Relaxed surfaces of VTi3C4 (R-3m)

Miller indices refer to the conventional cell with roughly a = 3.0 Å, c = 29.6 Å. A slab's termination, or an adsorbate's site, needn't be the most stable one. Unless it was free, the lattice is the bulk crystal's, which may come from another functional.

A (01-18) slab (20 C, 15 Ti and 5 V atoms), relaxed in r2SCAN:
40
Lattice="3.0251 0 0 0 12.1053 0 0 0 23.3334" pbc="T T F"
C 0 3.067 7.335
C 0 12.089 7.312
Ti 1.513 1.528 7.427
C 0 6.118 7.422
C 0 8.988 7.378
Ti 1.513 10.552 7.435
Ti 1.513 4.587 7.489
V 1.513 7.547 7.604
Ti 0 0.013 9.523
C 1.513 1.538 9.492
C 1.513 7.518 9.512
C 1.513 10.579 9.495
Ti 0 3.065 9.557
C 1.513 4.594 9.55
V 0 6.02 9.616
Ti 0 9.074 9.572
C 0 0.02 11.654
Ti 1.513 1.549 11.66
C 0 3.077 11.683
V 1.513 4.545 11.667
C 0 6.014 11.65
Ti 1.513 7.542 11.674
C 0 9.071 11.679
Ti 1.513 10.598 11.667
V 0 3.071 13.717
Ti 0 0.017 13.761
C 1.513 1.573 13.821
C 1.513 4.497 13.783
Ti 0 6.026 13.777
C 1.513 7.553 13.842
Ti 0 9.078 13.81
C 1.513 10.617 13.839
V 1.513 1.544 15.729
Ti 1.513 4.504 15.844
C 0 2.973 15.911
Ti 1.513 7.563 15.906
Ti 1.513 10.644 15.899
C 0 0.103 15.955
C 0 6.024 15.998
C 0 9.108 16.021
